Relaxed structures from a DFT study of a Si dangling bond (backed by two Si and one O) near the interface of HfO2/SiO2 on Si(001)

They can include metastable forms and reference structures, such as a clean host or a free molecule. Learned potentials proposed many of the starting structures, and made any amorphous part.

A reaction's end (FH3Hf33O130Si122, charge +1, net moment 1 μB), relaxed in r2SCAN:
289
Lattice="10.8885 0 0 0 10.8885 0 1.0762 -0.3654 37.9438" pbc="T T T"
O 2.935 2.665 0.149
O 3.042 8.246 0.094
Si 4.085 3.827 0.249
O 8.331 8.086 0.206
Si 9.469 9.252 0.248
Si 1.982 6.986 0.377
Si 7.536 1.766 0.526
Si 7.262 6.898 0.456
Si 9.249 3.507 0.568
Si 3.971 9.243 0.932
Si 0.234 8.11 1.531
Si 5.719 2.762 1.635
Si 8.496 -0.007 1.698
Si 3.036 5.398 1.695
Si 2.755 0.125 1.775
Si 0.142 2.67 1.835
Si 8.364 5.317 1.781
Si 5.749 8.089 1.827
Si 4.324 1.4 3.018
Si 1.587 4.077 3.038
Si 9.799 6.754 2.999
Si 1.491 9.458 3.046
Si 4.322 6.728 3.148
Si 7.083 9.562 3.081
Si 9.798 1.257 3.187
Si 6.96 4.07 3.155
Si 5.65 -0.005 4.407
Si 2.953 2.725 4.409
Si 8.367 2.673 4.449
Si 0.233 5.427 4.42
Si 2.925 8.144 4.415
Si 8.435 8.13 4.391
Si 5.675 5.424 4.545
Si 0.248 10.815 4.529
Si 1.627 1.342 5.803
Si 7.001 1.334 5.801
Si 4.272 4.059 5.83
Si 9.753 4.054 5.779
Si 1.572 6.787 5.789
Si 7.075 6.807 5.816
Si 4.301 9.511 5.779
Si 9.75 9.456 5.829
Si 8.377 -0.035 7.136
Si 0.231 2.698 7.146
Si 2.965 -0.016 7.176
Si 5.654 2.7 7.159
Si 2.928 5.445 7.158
Si 8.411 5.415 7.171
Si 0.224 8.114 7.181
Si 5.678 8.158 7.153
Si 4.328 1.349 8.54
Si 9.734 1.332 8.493
Si 1.577 4.084 8.509
Si 7.017 4.054 8.513
Si 4.31 6.783 8.513
Si 1.586 9.492 8.514
Si 7.04 9.516 8.523
Si 9.756 6.772 8.554
Si 11.073 -0.053 9.845
Si 5.708 -0.002 9.885
Si 8.364 2.679 9.869
Si 2.97 2.755 9.855
Si 5.666 5.417 9.878
Si 11.112 5.412 9.903
Si 8.382 8.146 9.896
Si 2.967 8.154 9.877
Si 1.576 1.35 11.091
Si 9.696 4.056 11.215
Si 1.598 6.793 11.234
Si 7.003 6.789 11.243
Si 4.367 9.512 11.216
Si 7.041 1.333 11.304
Si 4.333 4.077 11.29
Si 9.72 9.508 11.284
Si 2.982 0.062 12.424
Si 11.073 2.627 12.448
Si 8.353 5.435 12.597
Si 2.979 5.49 12.62
Si 11.125 8.147 12.598
Si 5.693 8.159 12.648
Si 8.343 -0.065 12.713
Si 5.693 2.703 12.678
Si 1.54 4.017 13.72
Si 1.681 9.584 13.766
Si 9.797 1.3 13.945
Si 4.293 1.289 13.955
Si 9.746 6.792 13.951
Si 7.023 4.098 14.052
Si 4.262 6.901 14.061
Si 7.012 9.459 14.172
Si 2.634 2.5 15.083
Si 10.955 5.16 15.091
Si 0.569 0.162 15.184
Si 8.741 2.944 15.208
Si 3.288 8.752 15.247
Si 5.855 5.749 15.328
Si 5.107 10.378 15.265
Si 8.252 7.827 15.476
O 1.58 1.37 15.62
O 9.861 4.059 15.686
O 7.072 6.743 15.774
H 0.866 5.787 16.165
O 3.056 3.333 16.409
O 8.19 2.165 16.53
O 11.207 10.224 16.578
H 5.39 -0.077 16.663
O 5.093 5.415 16.725
O 2.498 8.633 16.707
O 8.921 8.097 16.954
Si 1.291 9.344 17.56
O 6.485 3.571 17.855
Si 7.856 2.722 18.017
Si 2.591 3.378 17.962
O 10.027 5.906 17.973
O 1.068 3.974 18.08
Si 5.312 4.65 18.126
Si 9.789 7.494 18.202
O 11.232 8.227 18.239
O 9.225 3.469 18.508
O 2.681 1.886 18.55
O 3.83 4.2 18.642
Si 10.501 4.496 18.649
O 1.968 10.253 18.71
O 7.413 1.526 18.98
O 5.947 5.577 19.29
Si 2.07 0.765 19.527
O 9 7.736 19.624
O 0.57 1.294 19.882
O 6.662 10.085 19.978
O 10.724 4.767 20.215
Si 7.527 0.558 20.255
O 9.127 0.282 20.412
Si 6.382 5.204 20.808
O 2.936 0.6 20.874
Si 10.385 1.054 21.042
O 7.827 4.55 21.077
Si 9.195 8.007 21.218
Hf 5.992 8.821 21.314
O 5.28 4.172 21.436
O 6.376 6.681 21.502
O 10.365 8.976 21.562
O 7.085 1.219 21.652
O 3.25 5.778 21.657
Hf 9.713 4.486 21.824
O 10.025 2.439 21.884
O 4.137 8.254 21.872
O 7.856 8.589 22.045
O 9.323 6.602 22.078
O 1.54 7.714 22.142
O 2.843 3.164 22.163
Si 3.883 4.385 22.188
O 11.032 0.301 22.326
Si 3.006 7.205 22.36
O 5.383 10.302 22.573
Hf 3.143 1.058 22.787
O 11.286 4.839 23.137
Hf 0.684 9.255 23.109
Hf 7.577 6.661 23.324
O 2.574 9.977 23.282
Hf 6.572 0.871 23.535
O 4.899 1.986 23.576
O 1.58 1.836 23.727
O 3.833 4.621 23.846
O 6.462 5.035 23.813
Hf 10.426 1.564 23.943
O 8.853 4.889 23.943
O 8.401 2.01 24
O 3.338 7.23 24.037
O 5.872 7.643 24.024
Hf 4.428 9.217 24.116
Hf 1.837 3.852 24.163
O 11.453 7.855 24.649
Hf 10.422 6.059 24.721
O 10.624 10.627 24.723
O 8.721 7.48 24.777
O 6.207 10.171 24.889
O 3.705 0.367 25.045
Hf 7.497 3.633 25.002
Hf 5.03 5.952 24.973
O 10.988 3.099 25.247
O 6.573 1.698 25.542
O 1.37 5.506 25.458
Hf 4.533 2.233 25.707
O 2.706 3.038 25.892
O 5.58 4.041 25.926
Hf 2.144 7.345 25.996
O 3.704 8.8 26.019
O 6.687 6.306 26.314
O 3.75 6.053 26.499
O 8.592 9.798 26.512
O 9.779 6.024 26.597
Hf 6.811 -0.215 26.748
O 1.442 0.805 26.84
Hf 8.288 7.616 26.769
Hf 10.511 10.45 26.773
O 7.986 3.788 26.897
O 1.269 9.15 26.856
Hf 3.009 10.506 26.885
O 9.912 1.482 27.024
Hf 0.926 2.746 27.14
O 4.675 0.927 27.343
O 6.484 8.846 27.549
Hf 6.497 4.949 27.878
O 9.965 7.975 28.007
O 1.925 6.929 28.059
O 7.253 1.162 28.186
O 10.379 3.943 28.192
O 2.227 3.822 28.31
Hf 8.864 2.527 28.361
O 4.889 3.704 28.449
Hf 3.367 5.502 28.475
O 8.014 6.2 28.536
Hf 9.946 5.888 28.731
O 5.209 6.423 28.839
O 2.761 9.746 28.849
O 10.608 10.363 28.863
Hf 0.825 8.545 28.959
Hf 5.582 1.911 29.184
O 0.912 1.898 29.339
O 7.284 3.5 29.391
Hf 5.751 8.361 29.373
O 5.388 10.514 29.646
O 3.716 1.54 29.893
O 11.051 6.977 30.11
Hf 2.342 3.002 30.185
O 9.263 1.915 30.265
O 2.886 5.153 30.369
O 7.368 8.232 30.355
Hf 3.583 10.395 30.501
Hf 10.886 0.524 30.565
O 9.521 4.703 30.723
O 4.389 8.506 30.885
O 0.922 9.398 30.873
O 5.842 2.532 31.225
Hf 7.915 3.277 31.372
O 1.935 0.896 31.594
O 1.041 3.726 31.642
Si 10.562 4.544 31.936
Si 7.695 8.445 31.92
O 3.49 3.421 32.058
O 7.063 4.965 32.064
Hf 11.148 7.905 32.112
O 9.156 7.89 32.203
O 9.871 0.119 32.262
O 2.377 7.255 32.254
O 7.441 9.994 32.287
Hf 2.498 5.226 32.43
Si 4.819 2.638 32.49
O 7.803 1.748 32.628
O 11.218 5.852 32.611
O 6.487 7.631 32.745
O 3.198 9.881 32.698
Si 8.397 0.28 32.895
O 4.248 1.165 32.896
O 4.707 5.985 32.927
Hf 4.043 7.998 32.933
Si 2.737 0.52 32.98
O 9.736 3.633 33.042
Si 6.355 5.978 33.066
O 5.433 3.364 33.822
O 11.192 8.732 33.93
O 1.907 0.848 34.295
O 2.428 5.234 34.406
O 8.257 0.087 34.523
O 7.157 5.878 34.494
Si 9.959 3.48 34.69
O 3.407 7.664 34.812
O 11.493 2.963 35.034
O 8.801 2.529 35.262
O 3.478 2.604 35.334
Si 5.115 2.836 35.337
O 9.613 4.945 35.264
O 9.243 7.493 35.259
Si 1.931 2.045 35.392
Si 8.461 6.086 35.44
Si 2.44 6.493 35.408
Si 10.75 8.148 35.35
Si 7.809 1.265 35.526
O 6.205 1.617 35.496
O 11.82 6.999 35.752
O 5.447 3.826 36.604
O 10.798 9.227 36.609
F 3.938 0.077 36.724
O 1.807 1.407 36.898
O 2.911 5.929 36.874
O 8.136 0.776 37.033
O 7.848 5.987 36.955
H 10.78 3.63 37.196
Si 3.13 0.982 37.79

A reaction's end (FH3Hf33O130Si122, charge +1, net moment 1 μB), relaxed in r2SCAN:
289
Lattice="10.8885 0 0 0 10.8885 0 1.0762 -0.3654 37.9438" pbc="T T T"
O 2.801 2.805 0.156
O 8.155 8.181 0.236
Si 9.395 9.28 0.245
Si 4.007 3.901 0.266
Si 7.462 6.742 0.31
Si 1.538 1.811 0.41
Si 1.986 7.093 0.359
Si 7.493 1.843 0.545
Si 3.977 9.534 0.514
Si 9.181 3.603 0.59
F 5.894 7.219 0.762
Si 0.193 8.171 1.52
Si 5.639 2.812 1.628
Si 8.462 0.067 1.697
Si 2.707 0.172 1.677
Si 3.001 5.516 1.72
Si 0.07 2.815 1.867
Si 8.366 5.363 1.881
Si 5.349 8.462 2.043
Si 4.244 1.434 2.993
Si 9.787 6.843 3.036
Si 1.443 9.568 3.013
Si 1.54 4.206 3.081
Si 7.057 9.638 3.084
Si 9.741 1.341 3.2
Si 6.858 4.133 3.161
Si 4.216 6.825 3.252
Si 5.58 0.067 4.406
Si 8.298 2.747 4.449
Si 2.898 2.785 4.397
Si 8.382 8.191 4.406
Si 0.196 -0.005 4.518
Si 0.193 5.519 4.473
Si 2.804 8.25 4.456
Si 5.608 5.499 4.573
Si 1.57 1.411 5.802
Si 6.942 1.401 5.805
Si 4.211 4.114 5.838
Si 9.691 4.124 5.791
Si 1.503 6.878 5.847
Si 7.022 6.87 5.835
Si 9.693 9.539 5.832
Si 4.235 9.584 5.792
Si 8.318 0.035 7.143
Si 11.064 2.762 7.149
Si 2.909 0.062 7.188
Si 5.596 2.761 7.168
Si 2.874 5.509 7.171
Si 8.358 5.481 7.189
Si 5.619 8.227 7.16
Si 11.037 8.198 7.213
Si 9.682 1.396 8.5
Si 1.521 4.147 8.516
Si 6.964 4.114 8.523
Si 4.26 6.844 8.523
Si 1.533 9.565 8.529
Si 6.984 9.581 8.53
Si 4.275 1.413 8.555
Si 9.695 6.839 8.576
Si 11.019 0.014 9.857
Si 5.654 0.057 9.897
Si 8.313 2.739 9.877
Si 2.917 2.82 9.863
Si 5.615 5.479 9.889
Si 11.061 5.474 9.913
Si 2.916 8.214 9.884
Si 8.321 8.211 9.909
Si 1.528 1.412 11.099
Si 9.649 4.114 11.223
Si 1.55 6.852 11.243
Si 4.319 9.565 11.228
Si 6.994 1.389 11.312
Si 4.282 4.136 11.298
Si 6.952 6.847 11.256
Si 9.669 9.568 11.293
Si 2.933 0.116 12.427
Si 11.028 2.685 12.459
Si 2.932 5.546 12.63
Si 8.308 5.491 12.602
Si 11.076 8.205 12.603
Si 8.295 -0.009 12.724
Si 5.644 2.759 12.682
Si 5.646 8.213 12.664
Si 1.499 4.069 13.733
Si 1.639 9.636 13.77
Si 4.25 1.336 13.955
Si 9.759 1.349 13.951
Si 9.704 6.843 13.957
Si 6.984 4.147 14.052
Si 4.222 6.943 14.074
Si 6.971 9.512 14.187
Si 2.597 2.544 15.087
Si 10.913 5.212 15.098
Si 0.53 0.209 15.194
Si 8.702 2.994 15.207
Si 3.249 8.795 15.243
Si 5.82 5.788 15.336
Si 5.062 10.427 15.271
Si 8.213 7.872 15.487
O 1.537 1.42 15.63
O 9.817 4.111 15.692
O 7.028 6.793 15.78
H 0.822 5.843 16.173
O 3.042 3.366 16.413
O 8.149 2.206 16.524
O 11.173 10.266 16.587
H 5.333 -0.022 16.67
O 5.084 5.427 16.738
O 2.455 8.658 16.698
O 8.888 8.12 16.967
Si 1.258 9.374 17.558
O 6.445 3.56 17.901
Si 7.834 2.734 18.024
Si 2.572 3.403 17.965
O 10.009 5.927 17.983
O 1.044 3.988 18.069
Si 5.29 4.665 18.142
Si 9.764 7.515 18.208
O 11.2 8.259 18.243
O 9.201 3.489 18.506
O 2.675 1.911 18.552
Si 10.481 4.511 18.646
O 3.801 4.234 18.654
O 1.956 10.274 18.702
O 7.431 1.512 18.972
O 5.938 5.594 19.299
Si 2.071 0.781 19.523
O 8.981 7.743 19.636
O 0.574 1.308 19.888
O 6.677 10.073 19.976
O 10.721 4.766 20.212
Si 7.539 0.548 20.251
O 9.14 0.269 20.414
Si 6.394 5.198 20.806
O 2.947 0.599 20.862
Si 10.394 1.046 21.045
O 7.839 4.539 21.067
Si 9.199 7.999 21.228
Hf 6.009 8.806 21.309
O 5.296 4.157 21.43
O 6.395 6.669 21.512
O 7.095 1.208 21.648
O 10.377 8.958 21.569
O 3.265 5.761 21.654
Hf 9.722 4.472 21.824
O 10.034 2.426 21.893
O 4.159 8.235 21.881
O 9.33 6.589 22.08
O 1.559 7.699 22.139
O 7.864 8.583 22.062
O 2.862 3.146 22.16
Si 3.9 4.369 22.184
O 11.045 0.285 22.323
Si 3.022 7.186 22.361
O 5.394 10.286 22.568
Hf 3.165 1.036 22.777
O 11.305 4.818 23.133
Hf 0.703 9.238 23.109
Hf 7.59 6.641 23.332
O 2.593 9.961 23.276
Hf 6.591 0.848 23.531
O 4.917 1.962 23.579
O 1.603 1.811 23.721
O 3.852 4.603 23.841
O 6.481 5.007 23.809
Hf 10.447 1.54 23.946
O 8.871 4.867 23.942
O 8.421 1.983 24.001
O 3.354 7.207 24.038
O 5.888 7.616 24.038
Hf 4.447 9.194 24.114
Hf 1.858 3.827 24.156
O 11.477 7.831 24.647
Hf 10.446 6.035 24.715
O 10.652 10.601 24.721
O 8.748 7.457 24.778
O 6.237 10.141 24.879
O 3.734 0.332 25.049
Hf 7.517 3.607 24.998
Hf 5.051 5.922 24.973
O 11.015 3.074 25.244
O 6.595 1.666 25.541
O 1.394 5.48 25.453
Hf 4.557 2.198 25.71
O 2.731 3.01 25.885
O 5.603 4.009 25.925
Hf 2.169 7.315 25.993
O 3.731 8.768 26.02
O 6.72 6.263 26.308
O 3.774 6.023 26.5
O 8.621 9.767 26.509
O 9.806 5.99 26.592
Hf 6.836 -0.254 26.74
O 1.474 0.772 26.838
Hf 8.315 7.582 26.767
Hf 10.54 10.415 26.77
O 8.015 3.75 26.892
O 1.296 9.116 26.856
Hf 3.038 10.47 26.89
O 9.947 1.448 27.012
Hf 0.96 2.714 27.132
O 4.707 0.886 27.346
O 6.521 8.8 27.539
Hf 6.525 4.907 27.875
O 9.99 7.94 28.006
O 1.953 6.896 28.059
O 7.289 1.119 28.177
O 10.412 3.903 28.18
Hf 8.897 2.488 28.349
O 2.26 3.795 28.306
O 4.918 3.655 28.448
Hf 3.394 5.478 28.479
O 8.041 6.162 28.534
Hf 9.974 5.847 28.723
O 5.248 6.378 28.833
O 2.784 9.708 28.853
O 10.642 10.332 28.862
Hf 0.849 8.508 28.957
Hf 5.622 1.871 29.179
O 0.962 1.856 29.344
O 7.314 3.449 29.383
Hf 5.811 8.311 29.37
O 5.436 10.452 29.637
O 3.762 1.481 29.895
O 11.083 6.932 30.103
Hf 2.404 2.958 30.169
O 9.299 1.867 30.252
O 2.945 5.112 30.377
O 7.429 8.206 30.358
Hf 3.635 10.338 30.495
Hf 10.928 0.483 30.569
O 9.559 4.654 30.689
O 4.431 8.436 30.863
O 0.94 9.348 30.875
O 5.875 2.488 31.224
Hf 7.957 3.209 31.36
O 1.977 0.833 31.61
O 1.097 3.673 31.608
Si 10.61 4.476 31.888
Si 7.747 8.388 31.928
O 7.11 4.904 32.037
O 3.526 3.363 32.064
Hf 11.194 7.843 32.105
O 9.201 7.818 32.215
O 9.904 0.091 32.267
O 2.417 7.193 32.253
O 7.489 9.927 32.333
Hf 2.534 5.163 32.438
Si 4.86 2.586 32.499
O 7.81 1.686 32.622
O 11.254 5.778 32.586
O 6.528 7.564 32.73
O 3.27 9.816 32.674
Si 8.433 0.236 32.91
O 4.296 1.11 32.903
O 4.759 5.916 32.931
Hf 4.097 7.929 32.915
Si 2.792 0.445 32.981
O 9.804 3.494 32.954
Si 6.407 5.911 33.046
O 5.459 3.32 33.835
O 11.243 8.719 33.908
O 1.989 0.706 34.328
O 2.456 5.209 34.418
O 8.304 0.08 34.545
O 7.254 5.804 34.453
Si 10.048 3.382 34.606
O 3.466 7.627 34.798
O 11.549 2.825 35.002
O 9.807 4.91 35.05
O 8.823 2.548 35.225
O 9.308 7.446 35.21
O 3.512 2.515 35.335
Si 8.622 5.989 35.303
Si 10.795 8.145 35.329
Si 1.989 1.915 35.411
Si 5.132 2.807 35.357
Si 2.486 6.474 35.416
Si 7.846 1.273 35.527
O 6.234 1.6 35.525
O 11.876 7.02 35.757
O 5.427 3.823 36.612
O 10.749 9.206 36.601
O 8.16 5.734 36.848
O 1.844 1.28 36.903
O 2.924 5.931 36.898
O 8.189 0.827 37.038
H 10.712 3.731 37.214
O 4.069 7.974 37.932

A reaction's end (FH3Hf33O130Si122, charge +1, net moment 1 μB), relaxed in r2SCAN:
289
Lattice="10.8885 0 0 0 10.8885 0 1.0762 -0.3654 37.9438" pbc="T T T"
O 2.852 2.744 0.156
O 8.324 8.118 0.207
Si 9.466 9.274 0.234
Si 4.038 3.861 0.259
Si 1.586 1.748 0.391
Si 2 7.038 0.352
Si 4.093 9.379 0.433
Si 7.522 1.804 0.536
Si 7.211 6.967 0.466
Si 9.191 3.588 0.58
Si 0.244 8.149 1.531
Si 2.82 0.067 1.599
Si 5.682 2.783 1.635
Si 8.489 0.026 1.698
Si 3.033 5.463 1.712
Si 5.647 8.189 1.732
Si 0.1 2.772 1.845
Si 8.316 5.386 1.786
Si 4.277 1.383 2.955
Si 9.789 6.797 2.981
Si 1.533 9.533 2.981
Si 7.042 9.577 3.027
Si 6.93 4.105 3.141
Si 1.567 4.159 3.055
Si 4.345 6.806 3.113
Si 9.786 1.298 3.179
Si 5.635 0.031 4.373
Si 2.935 2.739 4.371
Si 8.353 2.71 4.435
Si 0.217 5.491 4.433
Si 2.916 8.194 4.38
Si 8.409 8.169 4.363
Si 5.648 5.467 4.525
Si 0.261 10.839 4.485
Si 1.61 1.373 5.778
Si 6.985 1.365 5.772
Si 4.256 4.083 5.793
Si 9.737 4.094 5.766
Si 1.572 6.847 5.771
Si 7.06 6.838 5.792
Si 4.291 9.548 5.751
Si 9.74 9.5 5.785
Si 8.365 -0.002 7.113
Si 0.217 2.73 7.131
Si 5.641 2.732 7.138
Si 2.914 5.473 7.134
Si 5.665 8.193 7.135
Si 2.955 0.02 7.158
Si 8.395 5.452 7.161
Si 0.209 8.161 7.162
Si 4.317 1.381 8.52
Si 9.719 1.363 8.472
Si 1.565 4.116 8.489
Si 7.002 4.085 8.495
Si 4.298 6.811 8.488
Si 9.746 6.81 8.532
Si 1.574 9.53 8.494
Si 7.03 9.547 8.5
Si 11.059 -0.02 9.834
Si 2.957 2.785 9.843
Si 5.696 0.026 9.873
Si 8.35 2.708 9.859
Si 5.651 5.448 9.868
Si 11.1 5.445 9.889
Si 2.953 8.182 9.862
Si 8.369 8.177 9.884
Si 1.565 1.379 11.076
Si 9.686 4.087 11.198
Si 1.587 6.822 11.22
Si 6.991 6.817 11.229
Si 4.357 9.535 11.2
Si 7.028 1.359 11.291
Si 4.32 4.106 11.277
Si 9.707 9.538 11.27
Si 2.969 0.086 12.418
Si 11.064 2.656 12.445
Si 2.966 5.517 12.615
Si 8.341 5.46 12.593
Si 5.683 8.184 12.646
Si 11.111 8.173 12.59
Si 8.33 -0.04 12.707
Si 5.679 2.73 12.671
Si 1.529 4.045 13.717
Si 1.671 9.604 13.754
Si 4.282 1.313 13.945
Si 9.787 1.323 13.932
Si 9.736 6.815 13.944
Si 7.013 4.119 14.042
Si 4.251 6.923 14.055
Si 7.003 9.484 14.168
Si 2.622 2.524 15.084
Si 10.944 5.184 15.094
Si 0.558 0.181 15.183
Si 8.73 2.961 15.21
Si 3.277 8.775 15.244
Si 5.845 5.766 15.332
Si 5.097 10.406 15.262
Si 8.245 7.847 15.481
O 1.565 1.392 15.61
O 9.849 4.08 15.678
O 7.061 6.764 15.763
H 0.851 5.812 16.17
O 3.047 3.345 16.413
O 8.181 2.177 16.527
O 11.199 10.24 16.572
H 5.379 -0.048 16.66
O 5.095 5.425 16.73
O 2.485 8.648 16.698
O 8.913 8.105 16.958
Si 1.282 9.359 17.56
O 6.47 3.563 17.855
Si 7.848 2.725 18.023
Si 2.582 3.389 17.97
O 10.024 5.915 17.977
O 1.058 3.985 18.076
Si 5.308 4.654 18.134
Si 9.782 7.503 18.21
O 11.222 8.241 18.235
O 9.216 3.48 18.499
O 2.673 1.898 18.557
O 3.822 4.215 18.642
Si 10.492 4.504 18.657
O 1.966 10.267 18.702
O 7.417 1.523 18.981
O 5.952 5.574 19.294
Si 2.069 0.772 19.536
O 8.995 7.742 19.629
O 0.567 1.293 19.89
O 6.662 10.081 19.982
O 10.719 4.765 20.22
Si 7.526 0.554 20.262
O 9.127 0.278 20.415
Si 6.389 5.199 20.815
O 2.938 0.597 20.876
Si 10.384 1.048 21.052
O 7.832 4.538 21.075
Si 9.195 8.004 21.227
Hf 5.994 8.816 21.324
O 5.283 4.166 21.437
O 6.386 6.676 21.506
O 10.372 8.965 21.565
O 7.083 1.215 21.657
O 3.252 5.768 21.66
Hf 9.715 4.478 21.838
O 10.026 2.433 21.892
O 4.142 8.242 21.868
O 9.319 6.595 22.078
O 1.546 7.705 22.146
O 7.859 8.589 22.055
O 2.852 3.152 22.167
Si 3.888 4.377 22.194
O 11.029 0.291 22.333
Si 3.011 7.196 22.365
O 5.381 10.296 22.579
Hf 3.152 1.046 22.795
O 11.292 4.827 23.143
Hf 0.689 9.243 23.117
Hf 7.581 6.655 23.336
O 2.578 9.966 23.284
Hf 6.577 0.86 23.545
O 4.904 1.975 23.587
O 1.586 1.823 23.729
O 3.837 4.614 23.85
O 6.469 5.025 23.815
O 8.859 4.877 23.945
Hf 10.431 1.55 23.957
O 8.406 1.997 24.005
O 3.344 7.222 24.04
O 5.876 7.634 24.03
Hf 4.43 9.208 24.128
Hf 1.843 3.838 24.172
Hf 10.429 6.043 24.733
O 11.46 7.839 24.654
O 10.632 10.612 24.73
O 8.73 7.466 24.787
O 6.215 10.158 24.894
Hf 7.5 3.62 25.009
Hf 5.037 5.939 24.98
O 3.712 0.349 25.051
O 10.996 3.085 25.254
O 6.58 1.683 25.549
O 1.378 5.491 25.465
Hf 4.541 2.214 25.723
O 2.713 3.021 25.896
O 5.585 4.025 25.925
Hf 2.152 7.328 26.005
O 3.712 8.784 26.028
O 6.697 6.284 26.318
O 3.757 6.036 26.504
O 8.599 9.779 26.52
O 9.786 6.003 26.606
Hf 6.815 -0.238 26.759
O 1.451 0.786 26.846
Hf 8.295 7.597 26.782
Hf 10.517 10.431 26.783
O 7.992 3.768 26.902
O 1.275 9.13 26.863
Hf 3.015 10.486 26.899
O 9.92 1.464 27.027
Hf 0.933 2.726 27.152
O 4.685 0.899 27.35
O 6.495 8.821 27.556
Hf 6.504 4.926 27.886
O 9.969 7.953 28.017
O 1.936 6.91 28.065
O 7.262 1.139 28.191
O 10.385 3.922 28.2
O 2.236 3.8 28.316
Hf 8.871 2.504 28.37
O 4.899 3.673 28.445
Hf 3.373 5.481 28.485
O 8.019 6.18 28.544
Hf 9.951 5.864 28.744
O 5.218 6.395 28.844
O 2.768 9.725 28.858
O 10.615 10.343 28.869
Hf 0.831 8.522 28.968
Hf 5.592 1.886 29.197
O 0.921 1.875 29.345
O 7.292 3.478 29.398
Hf 5.763 8.334 29.385
O 5.401 10.487 29.652
O 3.724 1.513 29.898
O 11.063 6.948 30.112
Hf 2.353 2.977 30.194
O 9.272 1.89 30.269
O 2.901 5.124 30.376
O 7.378 8.209 30.366
Hf 3.597 10.367 30.512
Hf 10.894 0.499 30.576
O 9.531 4.674 30.738
O 4.401 8.477 30.89
O 0.924 9.372 30.878
O 5.849 2.505 31.234
Hf 7.923 3.251 31.383
O 1.938 0.868 31.603
O 1.053 3.699 31.648
Si 7.706 8.414 31.934
Si 10.574 4.514 31.951
O 3.5 3.391 32.065
O 7.068 4.933 32.072
Hf 11.16 7.875 32.121
O 9.168 7.856 32.205
O 9.878 0.097 32.27
O 2.391 7.223 32.257
O 7.454 9.963 32.304
Hf 2.511 5.196 32.445
Si 4.827 2.605 32.503
O 7.808 1.719 32.63
O 11.231 5.825 32.618
O 3.206 9.846 32.697
O 6.498 7.598 32.754
Si 8.404 0.255 32.91
O 4.253 1.129 32.894
O 4.718 5.952 32.943
Hf 4.054 7.965 32.95
Si 2.741 0.483 32.986
O 9.76 3.601 33.06
Si 6.368 5.946 33.082
O 5.435 3.323 33.84
O 11.201 8.718 33.925
O 1.919 0.785 34.312
O 2.425 5.2 34.417
O 8.263 0.07 34.537
O 7.179 5.84 34.502
Si 9.976 3.445 34.713
O 3.408 7.625 34.817
O 11.501 2.893 35.072
O 9.254 7.471 35.248
O 3.482 2.545 35.341
O 8.786 2.519 35.257
O 9.635 4.918 35.28
Si 10.754 8.137 35.346
Si 1.949 1.967 35.425
Si 5.11 2.801 35.359
Si 2.435 6.459 35.422
Si 7.809 1.245 35.542
O 6.199 1.585 35.528
Si 8.48 6.062 35.453
O 11.82 6.988 35.748
O 5.43 3.813 36.611
O 10.8 9.229 36.593
O 1.849 1.282 36.901
O 2.872 5.889 36.895
O 8.169 0.788 37.047
O 7.863 5.99 36.964
F 5.848 9.612 37.063
H 10.769 3.659 37.207
O 4.101 7.888 37.908
